Relaxed structures from a DFT study of the gas-phase ligand exchange MoO2Br2 + AlH3 → MoH(O)2Br + AlH2Br

They can include metastable forms and fragments. Learned potentials proposed many of the starting structures.

A free molecule (1 Br, 1 H, 1 Mo and 2 O atoms, singlet), relaxed in ωB97X-D3(BJ):
5
pbc="F F F"
Mo 0.079 -0.05 -0.019
Br -1.274 1.423 1.282
H -0.748 -0.54 -1.426
O 1.479 0.639 -0.584
O 0.464 -1.47 0.748

The products' complex (1 Al, 2 Br, 3 H, 1 Mo and 2 O atoms, singlet), relaxed in ωB97X-D3(BJ):
9
pbc="F F F"
Mo -0.635 -0.733 0.786
Br 0.342 1.647 0.917
Br -2.614 -2.016 0.442
O 0.28 -0.749 -0.751
O 0.142 -1.365 2.091
Al 1.162 0.743 -1.275
H 0.401 1.538 -2.405
H 2.726 0.601 -1.15
H -1.804 0.334 1.345

The reactants' complex (1 Al, 2 Br, 3 H, 1 Mo and 2 O atoms, singlet), relaxed in ωB97X-D3(BJ):
9
pbc="F F F"
Mo 0.031 -0.745 0.983
Br -1.707 0.406 2.129
Br -0.479 -2.698 -0.275
O 1.211 0.286 0.253
O 0.829 -1.422 2.265
Al 0.242 1.044 -1.23
H -1.006 0.1 -0.637
H 0.856 0.45 -2.56
H 0.022 2.58 -0.927
